Relaxed structures: Rb2LiIrI6

Hydrostatic pressure was applied to Rb2LiIrI6. The atoms and the lattice relaxed at each pressure.

Rb2LiIrI6 (P-3m1), relaxed in HSE06 (our DFT code):
{"group": "P-3m1", "cell": {"a": 8.061, "c": 7.159}, "sites": [["I", "6i", 0.1556, 0.3111, 0.2795], ["Ir", "1b", 0, 0, 0.5], ["Li", "1a", 0, 0, 0], ["Rb", "2d", "1/3", "2/3", 0.6836]]}

Rb2LiIrI6 (P-3m1), relaxed in LDA (GPAW):
{"group": "P-3m1", "cell": {"a": 7.683, "c": 6.802}, "sites": [["I", "6i", 0.163, 0.3261, 0.2741], ["Ir", "1b", 0, 0, 0.5], ["Li", "1a", 0, 0, 0], ["Rb", "2d", "1/3", "2/3", 0.702]]}

Rb2LiIrI6 (P-3m1), relaxed in optB88-vdW (CP2K):
{"group": "P-3m1", "cell": {"a": 7.965, "c": 6.969}, "sites": [["I", "6i", 0.1625, 0.325, 0.2719], ["Ir", "1b", 0, 0, 0.5], ["Li", "1a", 0, 0, 0], ["Rb", "2d", "1/3", "2/3", 0.7081]]}

Rb2LiIrI6 (P-3m1), at 1 GPa, relaxed in HSE06 (our DFT code):
{"group": "P-3m1", "cell": {"a": 7.845, "c": 6.875}, "sites": [["I", "6i", 0.1605, 0.3211, 0.2744], ["Ir", "1b", 0, 0, 0.5], ["Li", "1a", 0, 0, 0], ["Rb", "2d", "1/3", "2/3", 0.7102]]}

Rb2LiIrI6 (P-3m1), at 1 GPa, relaxed in PBEsol (our DFT code):
{"group": "P-3m1", "cell": {"a": 7.694, "c": 6.708}, "sites": [["I", "6i", 0.164, 0.328, 0.2728], ["Ir", "1b", 0, 0, 0.5], ["Li", "1a", 0, 0, 0], ["Rb", "2d", "1/3", "2/3", 0.7179]]}

Rb2LiIrI6 (P-3m1), at 1 GPa, relaxed in r2SCAN (our DFT code):
{"group": "P-3m1", "cell": {"a": 7.836, "c": 6.815}, "sites": [["I", "6i", 0.1625, 0.325, 0.2731], ["Ir", "1b", 0, 0, 0.5], ["Li", "1a", 0, 0, 0], ["Rb", "2d", "1/3", "2/3", 0.7186]]}

Rb2LiIrI6 (P-3m1), at 1 GPa, relaxed in OFR2 (VASP):
{"group": "P-3m1", "cell": {"a": 7.7, "c": 6.689}, "sites": [["I", "6i", 0.1644, 0.3289, 0.2717], ["Ir", "1b", 0, 0, 0.5], ["Li", "1a", 0, 0, 0], ["Rb", "2d", "1/3", "2/3", 0.7215]]}

Rb2LiIrI6 (P-3m1), at 2 GPa, relaxed in HSE06 (our DFT code):
{"group": "P-3m1", "cell": {"a": 7.722, "c": 6.677}, "sites": [["I", "6i", 0.1637, 0.3273, 0.2714], ["Ir", "1b", 0, 0, 0.5], ["Li", "1a", 0, 0, 0], ["Rb", "2d", "1/3", "2/3", 0.7265]]}

Rb2LiIrI6 (P-3m1), at 2 GPa, relaxed in PBEsol (our DFT code):
{"group": "P-3m1", "cell": {"a": 7.601, "c": 6.507}, "sites": [["I", "6i", 0.1669, 0.3338, 0.2702], ["Ir", "1b", 0, 0, 0.5], ["Li", "1a", 0, 0, 0], ["Rb", "2d", "1/3", "2/3", 0.7331]]}

Rb2LiIrI6 (P-3m1), at 2 GPa, relaxed in r2SCAN (our DFT code):
{"group": "P-3m1", "cell": {"a": 7.73, "c": 6.631}, "sites": [["I", "6i", 0.1652, 0.3304, 0.2705], ["Ir", "1b", 0, 0, 0.5], ["Li", "1a", 0, 0, 0], ["Rb", "2d", "1/3", "2/3", 0.733]]}

Rb2LiIrI6 (P-3m1), at 2 GPa, relaxed in OFR2 (VASP):
{"group": "P-3m1", "cell": {"a": 7.62, "c": 6.492}, "sites": [["I", "6i", 0.167, 0.334, 0.2691], ["Ir", "1b", 0, 0, 0.5], ["Li", "1a", 0, 0, 0], ["Rb", "2d", "1/3", "2/3", 0.7366]]}

Rb2LiIrI6 (P-3m1), at 4 GPa, relaxed in HSE06 (our DFT code):
{"group": "P-3m1", "cell": {"a": 7.568, "c": 6.412}, "sites": [["I", "6i", 0.1676, 0.3352, 0.2679], ["Ir", "1b", 0, 0, 0.5], ["Li", "1a", 0, 0, 0], ["Rb", "2d", "1/3", "2/3", 0.7424]]}

Rb2LiIrI6 (P-3m1), at 4 GPa, relaxed in PBEsol (our DFT code):
{"group": "P-3m1", "cell": {"a": 7.479, "c": 6.249}, "sites": [["I", "6i", 0.1704, 0.3408, 0.2671], ["Ir", "1b", 0, 0, 0.5], ["Li", "1a", 0, 0, 0], ["Rb", "2d", "1/3", "2/3", 0.7464]]}

Rb2LiIrI6 (P-3m1), at 4 GPa, relaxed in r2SCAN (our DFT code):
{"group": "P-3m1", "cell": {"a": 7.59, "c": 6.387}, "sites": [["I", "6i", 0.1686, 0.3372, 0.2673], ["Ir", "1b", 0, 0, 0.5], ["Li", "1a", 0, 0, 0], ["Rb", "2d", "1/3", "2/3", 0.7459]]}

Rb2LiIrI6 (P-3m1), at 4 GPa, relaxed in LDA (GPAW):
{"group": "P-3m1", "cell": {"a": 7.416, "c": 6.146}, "sites": [["I", "6i", 0.1717, 0.3434, 0.2659], ["Ir", "1b", 0, 0, 0.5], ["Li", "1a", 0, 0, 0], ["Rb", "2d", "1/3", "2/3", 0.7474]]}

Rb2LiIrI6 (P-3m1), at 4 GPa, relaxed in OFR2 (VASP):
{"group": "P-3m1", "cell": {"a": 7.497, "c": 6.277}, "sites": [["I", "6i", 0.17, 0.34, 0.2661], ["Ir", "1b", 0, 0, 0.5], ["Li", "1a", 0, 0, 0], ["Rb", "2d", "1/3", "2/3", 0.7464]]}

Rb2LiIrI6 (P-3m1), at 4 GPa, relaxed in optB88-vdW (CP2K):
{"group": "P-3m1", "cell": {"a": 7.625, "c": 6.377}, "sites": [["I", "6i", 0.1705, 0.3409, 0.2638], ["Ir", "1b", 0, 0, 0.5], ["Li", "1a", 0, 0, 0], ["Rb", "2d", "1/3", "2/3", 0.7422]]}
